Relaxed structures from a DFT study of an adlayer of (CH3)3CN on Si-terminated TaSi2(10-12)

They can include metastable forms and reference structures, such as a clean host or a free molecule. Learned potentials proposed many of the starting structures, and made any amorphous part.

A slab (C24H54N6Si60Ta27), relaxed in rev-vdW-DF2 with the first 45 atoms held:
171
Lattice="14.3049 0 0 -4.6427 10.6756 0 0 0 27.5" pbc="T T F"
Si 10.787 1.638 6
Si 6.519 2.264 6.038
Si -0.298 5.197 6
Si 9.74 5.822 6.038
Si 2.923 8.755 6
Si -1.344 9.381 6.038
Si 13.721 0.529 6.488
Si 2.636 4.087 6.488
Si 5.857 7.646 6.488
Ta 8.317 0.564 6.88
Si 4.068 1.101 6.86
Ta 11.538 4.123 6.88
Si 7.289 4.66 6.86
Ta 0.454 7.681 6.88
Si 10.509 8.218 6.86
Ta 0.257 3.004 7.31
Ta 3.478 6.563 7.31
Ta 6.698 10.121 7.31
Ta 1.67 0.107 7.74
Ta 4.891 3.665 7.74
Ta 8.112 7.224 7.74
Si 9.069 3.049 7.759
Si -2.015 6.607 7.759
Si 1.205 10.166 7.759
Si 12.182 1.921 8.132
Si 1.098 5.48 8.132
Si 4.319 9.038 8.132
Si 6.761 2.045 8.581
Si 2.493 2.671 8.62
Si 9.981 5.604 8.581
Si 5.714 6.229 8.62
Si -1.103 9.162 8.581
Si 8.935 9.788 8.62
Si 9.695 0.936 9.069
Si -1.389 4.494 9.069
Si 1.831 8.053 9.069
Si 0.042 1.508 9.442
Si 3.263 5.067 9.442
Si 6.483 8.625 9.442
Ta 4.291 0.971 9.461
Ta 7.512 4.53 9.461
Ta 10.733 8.088 9.461
Ta 10.536 3.411 9.891
Ta -0.548 6.97 9.891
Ta 2.672 10.528 9.891
Ta 11.95 0.537 10.33
Si 5.043 3.441 10.29
Ta 0.866 4.095 10.331
Si 8.264 6.999 10.29
Ta 4.087 7.654 10.329
Si -2.82 10.558 10.29
Si 8.176 2.321 10.704
Si 11.397 5.88 10.705
Si 0.313 9.438 10.704
Si 2.713 2.427 11.214
Si 12.788 3.143 11.224
Si 5.932 5.985 11.213
Si 1.704 6.7 11.224
Si 9.153 9.545 11.213
Si 4.925 10.26 11.223
Si 5.719 1.342 11.655
Si 8.938 4.901 11.656
Si -2.146 8.459 11.658
Ta 0.277 1.377 12.012
Ta 3.498 4.933 12.013
Ta 6.718 8.494 12.012
Si 10.412 1.966 12.16
Si -0.674 5.524 12.161
Si 2.55 9.08 12.161
Ta 3.37 0.204 12.335
Ta 6.588 3.764 12.336
Ta 9.808 7.323 12.337
Si 12.262 0.086 12.935
Si 1.183 3.64 12.94
Si 4.4 7.201 12.933
Ta 7.996 0.939 13.005
Ta 11.214 4.498 13.006
Ta 0.132 8.056 13.007
Si 4.228 2.702 13.167
Si 7.446 6.265 13.162
Si -3.639 9.826 13.163
Si 12.621 2.329 13.507
Si 1.531 5.883 13.504
Si 4.755 9.444 13.504
Si 5.499 0.03 13.742
Si 8.712 3.595 13.749
Si -2.375 7.156 13.753
N 4.137 1.315 14.297
N 7.34 4.883 14.294
N 10.56 8.447 14.296
N 12.155 3.546 14.625
N 1.073 7.1 14.626
N 4.296 10.662 14.624
H 1.742 0.389 15.134
H 4.913 4.009 15.135
H 8.101 7.655 15.13
H 5.207 6.283 15.341
H 11.276 1.01 15.409
H 1.999 2.683 15.357
H 6.183 2.793 15.409
H 0.177 4.576 15.415
H 9.329 6.392 15.385
H 3.43 8.089 15.417
H -1.611 9.872 15.409
H 8.484 9.923 15.351
H 10.003 2.242 15.529
H -1.097 5.806 15.531
H 2.172 9.337 15.518
C 3.593 1.261 15.711
C 6.785 4.846 15.705
C 10.002 8.418 15.707
C 2.596 0.136 15.775
C 5.765 3.741 15.773
C 8.944 7.348 15.763
C 9.376 0.224 16.018
C 10.404 1.331 15.994
H -0.141 2.306 15.997
C 12.583 3.787 16.022
C -0.696 4.897 15.998
H 3.064 5.816 15.972
C 1.515 7.331 16.02
C 2.558 8.426 15.994
H 6.312 9.415 15.978
C 2.809 2.526 16.087
H 3.406 3.437 16.136
C 6.017 6.123 16.071
H 6.62 7.029 16.113
C 9.275 9.715 16.09
H -4.396 10.598 16.168
H 10.878 5.067 16.337
H 7.701 1.532 16.369
H -0.132 8.674 16.383
H 8.303 3.512 16.504
H -2.85 7.013 16.503
H 0.503 10.628 16.484
C -1.001 2.572 16.632
C 2.222 6.103 16.622
C 5.456 9.681 16.619
C 4.68 0.914 16.742
H 12.674 1.688 16.743
C 7.866 4.492 16.739
C -3.234 8.016 16.736
H 4.825 8.797 16.732
H 2.244 0.009 16.808
H 5.474 1.652 16.833
H 5.413 3.625 16.807
H 1.576 5.232 16.75
H 8.681 5.212 16.805
H 8.591 7.227 16.796
H -2.383 8.693 16.788
C 8.211 0.711 16.89
C 11.41 4.277 16.884
C 0.357 7.834 16.894
H 10.719 1.55 17.022
H -0.384 5.119 17.026
H 2.869 8.65 17.022
H 2.343 2.376 17.075
H 10.688 3.496 17.129
H 5.55 5.984 17.06
H -0.402 7.076 17.095
H 8.785 9.568 17.067
H 2.828 10.614 17.105
H -0.609 2.838 17.628
H 2.639 6.366 17.608
H 5.855 9.942 17.613
H 4.209 0.794 17.731
H 7.398 4.413 17.734
H 10.608 7.966 17.735
H 8.596 1.096 17.848
H 11.79 4.703 17.826
H 0.748 8.198 17.858

A slab (C24H54N6Si60Ta27), relaxed in rev-vdW-DF2 with the first 45 atoms held:
171
Lattice="14.3049 0 0 -4.6427 10.6756 0 0 0 27.5" pbc="T T F"
Si 10.787 1.638 6
Si 6.519 2.264 6.038
Si -0.298 5.197 6
Si 9.74 5.822 6.038
Si 2.923 8.755 6
Si -1.344 9.381 6.038
Si 13.721 0.529 6.488
Si 2.636 4.087 6.488
Si 5.857 7.646 6.488
Ta 8.317 0.564 6.88
Si 4.068 1.101 6.86
Ta 11.538 4.123 6.88
Si 7.289 4.66 6.86
Ta 0.454 7.681 6.88
Si 10.509 8.218 6.86
Ta 0.257 3.004 7.31
Ta 3.478 6.563 7.31
Ta 6.698 10.121 7.31
Ta 1.67 0.107 7.74
Ta 4.891 3.665 7.74
Ta 8.112 7.224 7.74
Si 9.069 3.049 7.759
Si -2.015 6.607 7.759
Si 1.205 10.166 7.759
Si 12.182 1.921 8.132
Si 1.098 5.48 8.132
Si 4.319 9.038 8.132
Si 6.761 2.045 8.581
Si 2.493 2.671 8.62
Si 9.981 5.604 8.581
Si 5.714 6.229 8.62
Si -1.103 9.162 8.581
Si 8.935 9.788 8.62
Si 9.695 0.936 9.069
Si -1.389 4.494 9.069
Si 1.831 8.053 9.069
Si 0.042 1.508 9.442
Si 3.263 5.067 9.442
Si 6.483 8.625 9.442
Ta 4.291 0.971 9.461
Ta 7.512 4.53 9.461
Ta 10.733 8.088 9.461
Ta 10.536 3.411 9.891
Ta -0.548 6.97 9.891
Ta 2.672 10.528 9.891
Ta 11.95 0.537 10.33
Si 5.043 3.441 10.291
Ta 0.866 4.097 10.33
Si 8.263 6.999 10.291
Ta 4.087 7.654 10.332
Si -2.82 10.558 10.291
Si 8.176 2.321 10.705
Si 11.397 5.88 10.705
Si 0.312 9.439 10.705
Si 2.712 2.428 11.213
Si 12.788 3.143 11.223
Si 5.934 5.985 11.215
Si 1.704 6.702 11.225
Si 9.153 9.544 11.213
Si 4.925 10.259 11.225
Si 5.717 1.342 11.659
Si 8.939 4.901 11.656
Si -2.147 8.46 11.657
Ta 0.276 1.377 12.012
Ta 3.497 4.936 12.013
Ta 6.718 8.492 12.013
Si 10.413 1.963 12.161
Si -0.672 5.525 12.161
Si 2.546 9.083 12.162
Ta 3.366 0.206 12.337
Ta 6.59 3.763 12.336
Ta 9.808 7.323 12.336
Si 12.264 0.083 12.934
Si 1.18 3.644 12.936
Si 4.403 7.199 12.94
Ta 7.995 0.94 13.008
Ta 11.217 4.498 13.005
Ta 0.129 8.057 13.006
Si 4.224 2.709 13.163
Si 7.448 6.261 13.168
Si -3.639 9.823 13.163
Si 12.618 2.327 13.504
Si 1.535 5.888 13.507
Si 4.752 9.442 13.506
Si 8.718 3.589 13.744
Si -2.373 7.153 13.75
Si 5.488 0.041 13.753
N 4.118 1.331 14.298
N 7.357 4.875 14.299
N 10.562 8.442 14.297
N 12.159 3.546 14.624
N 1.069 7.105 14.626
N 4.293 10.659 14.627
H 1.66 0.535 15.128
H 4.958 3.956 15.135
H 8.136 7.563 15.137
H 8.424 9.838 15.345
H 11.292 0.97 15.419
H 2.037 2.803 15.355
H 6.244 2.759 15.41
H 0.191 4.571 15.41
H 5.221 6.249 15.36
H 9.408 6.35 15.412
H 3.395 8.138 15.416
H -1.753 9.949 15.387
H 10.035 2.22 15.519
H -1.083 5.801 15.529
H 2.12 9.367 15.532
C 3.559 1.301 15.708
C 6.812 4.822 15.713
C 10.006 8.405 15.707
C 2.502 0.23 15.763
C 5.811 3.699 15.776
C 8.988 7.298 15.775
C 9.376 0.214 16.022
C 10.421 1.308 15.995
H -0.13 2.298 15.977
C 12.596 3.782 16.018
C -0.681 4.891 15.994
H 3.078 5.868 16.002
C 1.495 7.348 16.023
C 2.522 8.458 15.999
H 6.283 9.374 15.978
C 2.83 2.597 16.092
C 6.031 6.088 16.09
H 6.63 6.998 16.14
C 9.236 9.68 16.073
H -4.467 10.587 16.112
H 3.462 3.481 16.168
H -0.208 8.63 16.338
H 7.727 1.555 16.382
H 10.921 5.092 16.372
H 8.359 3.507 16.488
H -2.778 7.074 16.507
H 0.376 10.577 16.503
C -0.985 2.563 16.619
C 2.217 6.134 16.635
C 5.439 9.662 16.625
C 4.628 0.901 16.738
H 12.688 1.68 16.73
C 7.898 4.472 16.744
H 1.587 5.249 16.746
C -3.218 8.053 16.743
H 2.147 0.11 16.796
H 5.474 1.583 16.797
H 5.459 3.573 16.809
H 8.695 5.207 16.834
H 8.636 7.181 16.809
H -2.406 8.775 16.811
H 4.793 8.791 16.752
C 8.219 0.718 16.895
C 11.432 4.269 16.891
C 0.322 7.838 16.884
H 10.733 1.532 17.023
H -0.367 5.11 17.022
H 2.833 8.68 17.027
H 2.343 2.45 17.07
H 10.69 3.496 17.105
H 5.565 5.937 17.077
H -0.401 7.058 17.127
H 8.772 9.542 17.063
H 2.819 10.635 17.101
H -0.586 2.824 17.612
H 2.607 6.402 17.631
H 5.854 9.924 17.613
H 4.162 0.844 17.736
H 7.426 4.356 17.733
H 10.617 7.971 17.737
H 11.817 4.652 17.85
H 0.701 8.262 17.827
H 8.61 1.086 17.858

A slab (C24H54N6Si60Ta27), relaxed in rev-vdW-DF2 with the first 45 atoms held:
171
Lattice="14.3049 0 0 -4.6427 10.6756 0 0 0 27.5" pbc="T T F"
Si 10.787 1.638 6
Si 6.519 2.264 6.038
Si -0.298 5.197 6
Si 9.74 5.822 6.038
Si 2.923 8.755 6
Si -1.344 9.381 6.038
Si 13.721 0.529 6.488
Si 2.636 4.087 6.488
Si 5.857 7.646 6.488
Ta 8.317 0.564 6.88
Si 4.068 1.101 6.86
Ta 11.538 4.123 6.88
Si 7.289 4.66 6.86
Ta 0.454 7.681 6.88
Si 10.509 8.218 6.86
Ta 0.257 3.004 7.31
Ta 3.478 6.563 7.31
Ta 6.698 10.121 7.31
Ta 1.67 0.107 7.74
Ta 4.891 3.665 7.74
Ta 8.112 7.224 7.74
Si 9.069 3.049 7.759
Si -2.015 6.607 7.759
Si 1.205 10.166 7.759
Si 12.182 1.921 8.132
Si 1.098 5.48 8.132
Si 4.319 9.038 8.132
Si 6.761 2.045 8.581
Si 2.493 2.671 8.62
Si 9.981 5.604 8.581
Si 5.714 6.229 8.62
Si -1.103 9.162 8.581
Si 8.935 9.788 8.62
Si 9.695 0.936 9.069
Si -1.389 4.494 9.069
Si 1.831 8.053 9.069
Si 0.042 1.508 9.442
Si 3.263 5.067 9.442
Si 6.483 8.625 9.442
Ta 4.291 0.971 9.461
Ta 7.512 4.53 9.461
Ta 10.733 8.088 9.461
Ta 10.536 3.411 9.891
Ta -0.548 6.97 9.891
Ta 2.672 10.528 9.891
Ta 11.95 0.537 10.329
Si 5.043 3.441 10.29
Ta 0.866 4.096 10.329
Si 8.263 6.999 10.29
Ta 4.087 7.654 10.332
Si -2.82 10.558 10.291
Si 8.176 2.32 10.704
Si 11.397 5.88 10.704
Si 0.312 9.439 10.705
Si 2.711 2.428 11.213
Si 12.788 3.142 11.222
Si 5.934 5.985 11.215
Si 1.704 6.702 11.224
Si 9.153 9.543 11.212
Si 4.925 10.258 11.224
Si 5.716 1.342 11.659
Si 8.94 4.901 11.655
Si -2.146 8.46 11.655
Ta 0.276 1.376 12.012
Ta 3.498 4.936 12.012
Ta 6.719 8.492 12.013
Si 10.413 1.962 12.161
Si -0.671 5.524 12.16
Si 2.545 9.084 12.161
Ta 3.365 0.207 12.337
Ta 6.591 3.763 12.335
Ta 9.809 7.322 12.335
Si 12.265 0.082 12.934
Si 1.176 3.646 12.933
Si 4.403 7.199 12.941
Ta 7.995 0.939 13.007
Ta 11.218 4.498 13.004
Ta 0.129 8.057 13.005
Si 4.224 2.711 13.161
Si 7.449 6.26 13.168
Si -3.638 9.821 13.162
Si 12.616 2.325 13.502
Si 1.538 5.889 13.506
Si 4.752 9.441 13.505
Si 8.72 3.587 13.742
Si -2.37 7.151 13.746
Si 5.486 0.042 13.756
N 4.112 1.334 14.295
N 7.36 4.873 14.298
N 10.565 8.437 14.293
N 12.161 3.545 14.623
N 1.071 7.106 14.624
N 4.293 10.658 14.626
H 1.638 0.571 15.126
H 4.962 3.957 15.133
H 8.156 7.524 15.138
H 2.047 2.834 15.346
H 8.408 9.801 15.341
H 11.294 0.964 15.42
H 6.246 2.757 15.402
H 0.2 4.56 15.408
H 5.234 6.253 15.361
H 9.444 6.331 15.42
H 3.389 8.152 15.411
H -1.79 9.971 15.382
H 10.04 2.216 15.515
H -1.07 5.795 15.526
H 2.108 9.374 15.536
C 3.549 1.312 15.704
C 6.817 4.818 15.712
C 10.013 8.396 15.704
C 2.477 0.255 15.759
C 5.814 3.697 15.773
C 9.012 7.274 15.778
C 9.376 0.213 16.021
C 10.423 1.305 15.994
H -0.13 2.288 15.967
C 12.603 3.778 16.017
C -0.671 4.883 15.992
H 3.089 5.881 16.001
C 1.496 7.35 16.021
C 2.516 8.465 15.998
H 6.277 9.368 15.975
C 2.833 2.617 16.087
C 6.04 6.085 16.093
C 9.227 9.663 16.065
H -4.488 10.578 16.088
H 3.475 3.493 16.17
H 6.643 6.992 16.152
H -0.223 8.612 16.329
H 7.727 1.554 16.377
H 10.946 5.106 16.388
H 8.364 3.498 16.478
H -2.746 7.092 16.501
H 0.335 10.565 16.511
C -0.981 2.557 16.613
C 2.223 6.139 16.631
C 5.437 9.659 16.625
C 4.613 0.901 16.734
H 12.69 1.676 16.73
C 7.904 4.461 16.741
H 1.599 5.249 16.735
C -3.205 8.062 16.74
H 2.122 0.138 16.793
H 5.476 1.563 16.775
H 5.464 3.566 16.805
H 8.701 5.194 16.834
H 8.661 7.159 16.813
H -2.408 8.799 16.814
H 4.789 8.791 16.756
C 8.219 0.72 16.893
C 11.442 4.267 16.893
C 0.32 7.833 16.882
H 10.733 1.531 17.022
H -0.357 5.102 17.02
H 2.829 8.684 17.027
H 2.337 2.472 17.061
H 10.689 3.501 17.09
H 5.569 5.93 17.078
H -0.393 7.046 17.136
H 8.773 9.53 17.061
H 2.819 10.637 17.101
H -0.575 2.817 17.605
H 2.607 6.404 17.63
H 5.856 9.923 17.61
H 4.153 0.871 17.736
H 7.432 4.339 17.73
H 10.63 7.966 17.733
H 0.697 8.272 17.82
H 8.61 1.092 17.854
H 11.83 4.627 17.86

A slab (C24H54N6Si60Ta27), relaxed in rev-vdW-DF2 with the first 45 atoms held:
171
Lattice="14.3049 0 0 -4.6427 10.6756 0 0 0 27.5" pbc="T T F"
Si 10.787 1.638 6
Si 6.519 2.264 6.038
Si -0.298 5.197 6
Si 9.74 5.822 6.038
Si 2.923 8.755 6
Si -1.344 9.381 6.038
Si 13.721 0.529 6.488
Si 2.636 4.087 6.488
Si 5.857 7.646 6.488
Ta 8.317 0.564 6.88
Si 4.068 1.101 6.86
Ta 11.538 4.123 6.88
Si 7.289 4.66 6.86
Ta 0.454 7.681 6.88
Si 10.509 8.218 6.86
Ta 0.257 3.004 7.31
Ta 3.478 6.563 7.31
Ta 6.698 10.121 7.31
Ta 1.67 0.107 7.74
Ta 4.891 3.665 7.74
Ta 8.112 7.224 7.74
Si 9.069 3.049 7.759
Si -2.015 6.607 7.759
Si 1.205 10.166 7.759
Si 12.182 1.921 8.132
Si 1.098 5.48 8.132
Si 4.319 9.038 8.132
Si 6.761 2.045 8.581
Si 2.493 2.671 8.62
Si 9.981 5.604 8.581
Si 5.714 6.229 8.62
Si -1.103 9.162 8.581
Si 8.935 9.788 8.62
Si 9.695 0.936 9.069
Si -1.389 4.494 9.069
Si 1.831 8.053 9.069
Si 0.042 1.508 9.442
Si 3.263 5.067 9.442
Si 6.483 8.625 9.442
Ta 4.291 0.971 9.461
Ta 7.512 4.53 9.461
Ta 10.733 8.088 9.461
Ta 10.536 3.411 9.891
Ta -0.548 6.97 9.891
Ta 2.672 10.528 9.891
Ta 11.95 0.538 10.329
Si 5.042 3.44 10.291
Ta 0.866 4.095 10.332
Si 8.264 6.999 10.291
Ta 4.087 7.654 10.328
Si -2.82 10.558 10.29
Si 8.176 2.322 10.704
Si 11.396 5.88 10.706
Si 0.313 9.437 10.704
Si 2.713 2.426 11.215
Si 12.788 3.144 11.225
Si 5.932 5.985 11.212
Si 1.704 6.699 11.224
Si 9.153 9.545 11.213
Si 4.925 10.26 11.222
Si 5.72 1.342 11.654
Si 8.937 4.901 11.656
Si -2.147 8.459 11.659
Ta 0.277 1.378 12.012
Ta 3.498 4.932 12.014
Ta 6.718 8.494 12.012
Si 10.412 1.967 12.16
Si -0.676 5.525 12.161
Si 2.552 9.079 12.161
Ta 3.371 0.204 12.334
Ta 6.587 3.764 12.336
Ta 9.807 7.324 12.337
Si 12.261 0.088 12.935
Si 1.185 3.639 12.942
Si 4.399 7.201 12.931
Ta 7.997 0.94 13.004
Ta 11.212 4.499 13.006
Ta 0.132 8.056 13.008
Si 4.229 2.699 13.169
Si 7.445 6.265 13.161
Si -3.639 9.828 13.162
Si 12.623 2.331 13.508
Si 1.528 5.881 13.504
Si 4.756 9.445 13.503
Si 5.502 0.025 13.738
Si 8.71 3.596 13.751
Si -2.377 7.159 13.755
N 4.144 1.31 14.298
N 7.335 4.884 14.293
N 10.556 8.45 14.296
N 12.153 3.547 14.626
N 1.074 7.099 14.627
N 4.298 10.664 14.623
H 1.773 0.339 15.136
H 4.904 4.012 15.136
H 8.079 7.703 15.127
H 5.192 6.279 15.335
H 11.272 1.024 15.405
H 1.989 2.641 15.362
H 6.175 2.798 15.416
H 0.166 4.589 15.416
H 9.286 6.418 15.379
H 3.445 8.064 15.421
H -1.562 9.846 15.413
H 8.508 9.967 15.353
H 9.994 2.249 15.534
H -1.112 5.814 15.535
H 2.196 9.322 15.513
C 3.606 1.246 15.714
C 6.777 4.853 15.702
C 9.995 8.429 15.706
C 2.629 0.102 15.778
C 5.757 3.747 15.775
C 8.916 7.379 15.759
C 9.378 0.226 16.017
C 10.4 1.338 15.994
H -0.14 2.319 16.009
C 12.575 3.792 16.024
C -0.707 4.905 16.001
H 3.053 5.79 15.961
C 1.522 7.324 16.021
C 2.574 8.41 15.993
H 6.324 9.428 15.975
C 2.805 2.498 16.089
H 3.389 3.417 16.132
C 6.006 6.129 16.062
H 6.607 7.037 16.091
C 9.29 9.738 16.094
H -4.366 10.608 16.185
H 10.851 5.049 16.32
H 7.698 1.528 16.374
H -0.096 8.694 16.407
H 8.294 3.523 16.511
H -2.896 6.989 16.509
H 0.552 10.647 16.472
C -1.006 2.58 16.638
C 2.221 6.089 16.618
C 5.465 9.685 16.616
C 4.699 0.914 16.744
H 12.673 1.692 16.743
C 7.858 4.505 16.739
C -3.247 8.006 16.733
H 4.839 8.798 16.723
H 5.404 3.637 16.81
H 1.567 5.226 16.756
H 8.672 5.226 16.799
H 8.562 7.26 16.793
H -2.375 8.656 16.77
H -2.364 10.646 16.811
C 8.212 0.706 16.891
H 5.47 1.674 16.854
C 11.398 4.279 16.881
C 0.373 7.833 16.9
H 10.717 1.554 17.022
H -0.395 5.127 17.029
H 2.885 8.636 17.021
H 2.345 2.345 17.08
H 10.69 3.492 17.145
H 5.546 5.998 17.055
H -0.404 7.088 17.083
H 8.79 9.591 17.066
H 2.832 10.605 17.103
H -0.623 2.847 17.636
H 2.652 6.349 17.599
H 5.86 9.946 17.611
H 4.227 0.763 17.728
H 7.39 4.434 17.735
H 10.602 7.981 17.736
H 11.774 4.73 17.813
H 8.596 1.088 17.85
H 0.768 8.168 17.873

A slab (C28H63N7Si60Ta27), relaxed in rev-vdW-DF2 with the first 45 atoms held:
185
Lattice="14.3049 0 0 -4.6427 10.6756 0 0 0 27.5" pbc="T T F"
Si 10.787 1.638 6
Si 6.519 2.264 6.038
Si -0.298 5.197 6
Si 9.74 5.822 6.038
Si 2.923 8.755 6
Si -1.344 9.381 6.038
Si 13.721 0.529 6.488
Si 2.636 4.087 6.488
Si 5.857 7.646 6.488
Ta 8.317 0.564 6.88
Si 4.068 1.101 6.86
Ta 11.538 4.123 6.88
Si 7.289 4.66 6.86
Ta 0.454 7.681 6.88
Si 10.509 8.218 6.86
Ta 0.257 3.004 7.31
Ta 3.478 6.563 7.31
Ta 6.698 10.121 7.31
Ta 1.67 0.107 7.74
Ta 4.891 3.665 7.74
Ta 8.112 7.224 7.74
Si 9.069 3.049 7.759
Si -2.015 6.607 7.759
Si 1.205 10.166 7.759
Si 12.182 1.921 8.132
Si 1.098 5.48 8.132
Si 4.319 9.038 8.132
Si 6.761 2.045 8.581
Si 2.493 2.671 8.62
Si 9.981 5.604 8.581
Si 5.714 6.229 8.62
Si -1.103 9.162 8.581
Si 8.935 9.788 8.62
Si 9.695 0.936 9.069
Si -1.389 4.494 9.069
Si 1.831 8.053 9.069
Si 0.042 1.508 9.442
Si 3.263 5.067 9.442
Si 6.483 8.625 9.442
Ta 4.291 0.971 9.461
Ta 7.512 4.53 9.461
Ta 10.733 8.088 9.461
Ta 10.536 3.411 9.891
Ta -0.548 6.97 9.891
Ta 2.672 10.528 9.891
Ta 11.93 0.512 10.304
Si 5.037 3.446 10.3
Ta 0.854 4.101 10.338
Si 8.258 7.007 10.31
Ta 4.09 7.641 10.297
Si -2.803 10.577 10.329
Si 8.173 2.308 10.706
Si 11.356 5.857 10.706
Si 0.339 9.417 10.709
Si 4.927 10.18 11.097
Si 2.686 2.494 11.224
Si 12.788 3.072 11.22
Si 5.938 6.022 11.247
Si 1.701 6.676 11.199
Si 9.147 9.57 11.296
Si 5.64 1.349 11.735
Si 8.953 4.888 11.672
Si -2.129 8.505 11.676
Ta 3.534 4.994 11.938
Ta 0.268 1.319 12.029
Si -0.824 5.528 12.029
Ta 6.696 8.511 12.004
Si 2.481 9.041 12.119
Si 10.323 1.956 12.181
Ta 6.595 3.786 12.343
Ta 9.808 7.308 12.33
Ta 3.291 0.349 12.525
Si 12.228 0.517 12.892
Si 4.278 7.443 12.943
Ta 0.122 7.922 12.872
Ta 7.838 0.989 13
Ta 11.241 4.408 13.029
Si 1.208 4.94 13.087
Si 4.217 2.851 13.162
Si 7.481 6.258 13.164
Si -3.502 9.693 13.34
Si 4.886 9.779 13.455
Si -0.661 3.222 13.566
Si -2.297 7.143 13.689
Si 0.999 10.276 13.738
Si 8.749 3.586 13.76
N 6.688 9.905 13.815
N 3.379 1.672 14.139
N 7.332 4.842 14.268
N 12.34 3.637 14.649
H 8.338 8.006 14.694
N -3.164 8.502 14.661
N 6.751 0.491 14.773
Si 1.479 6.766 14.872
H 1.416 3.518 14.973
H 4.789 4.41 14.987
H 9.113 9.566 14.995
H 0.801 1.19 15.07
H 5.041 6.118 15.279
H 3.198 8.87 15.261
C 8.319 8.898 15.332
C 7.019 9.624 15.259
H 5.838 7.816 15.431
H 9.182 0.909 15.548
C 2.792 1.94 15.463
H 2.985 4.137 15.516
H 12.768 0.75 15.589
H -1.277 5.897 15.599
H -2.659 10.651 15.594
C 1.654 1.004 15.741
H 6.584 2.654 15.65
C 2.254 3.338 15.654
C 6.776 4.828 15.665
C 5.29 5.117 15.657
H 11.029 0.972 15.808
H 11.174 6.25 15.871
C 5.951 8.781 15.936
C 11.855 0.274 15.97
H -0.888 7.792 15.98
H 4.981 9.276 15.951
C 12.389 3.87 16.13
H 10.298 4.548 16.076
H 1.647 8.887 16.123
C 2.673 9.271 16.14
C 7.243 0.104 16.15
H 7.53 6.813 16.151
C -3.004 8.391 16.194
H -1.137 9.52 16.229
H 4.298 0.702 16.316
H 8.107 3.302 16.309
C 7.022 3.46 16.255
H -0.02 4.876 16.271
H -0.289 2.433 16.432
H 4.684 2.429 16.369
C -1.083 5.131 16.357
N 1.874 6.385 16.371
H 8.517 8.605 16.365
C 8.604 0.739 16.465
C 3.881 1.694 16.488
H 9.704 6.986 16.478
C -1.505 8.524 16.512
H 10.53 2.89 16.627
C 7.508 5.811 16.574
C 10.792 7.006 16.555
H 1.86 3.411 16.67
C 10.954 3.904 16.669
H 4.876 5.006 16.668
H 8.535 5.469 16.745
H 1.333 1.14 16.779
H 9.888 10.077 16.776
H 8.494 1.694 16.984
C -1.163 2.816 16.968
H 6.245 8.594 16.982
H 3.154 8.897 17.046
H 9.176 0.088 17.14
H 11.976 0.102 17.051
H 4.183 7.087 17.19
C -3.731 9.353 17.205
H 12.509 1.988 17.283
H 6.626 3.421 17.282
C 6.387 0.4 17.406
H -1.247 5.553 17.359
H 0.825 10.481 17.44
H 3.494 1.752 17.52
H 6.147 1.454 17.55
H 7 5.862 17.551
H 11.078 6.737 17.583
H -1.351 8.39 17.593
H 10.943 4.236 17.72
C 2.169 6.406 17.79
H -2.989 9.912 17.788
H -0.799 3.302 17.887
H 10 8.742 17.919
H 2.829 4.333 18.114
C 3.621 6.899 18.108
H 1.145 8.327 18.12
H 6.997 0.082 18.268
H 1.058 4.564 18.261
H 0.138 6.89 18.421
C 2.04 5.015 18.456
C 1.149 7.308 18.523
H 4.173 6.144 18.689
H 3.614 7.821 18.709
H 2.152 5.135 19.545
H 1.395 7.36 19.596
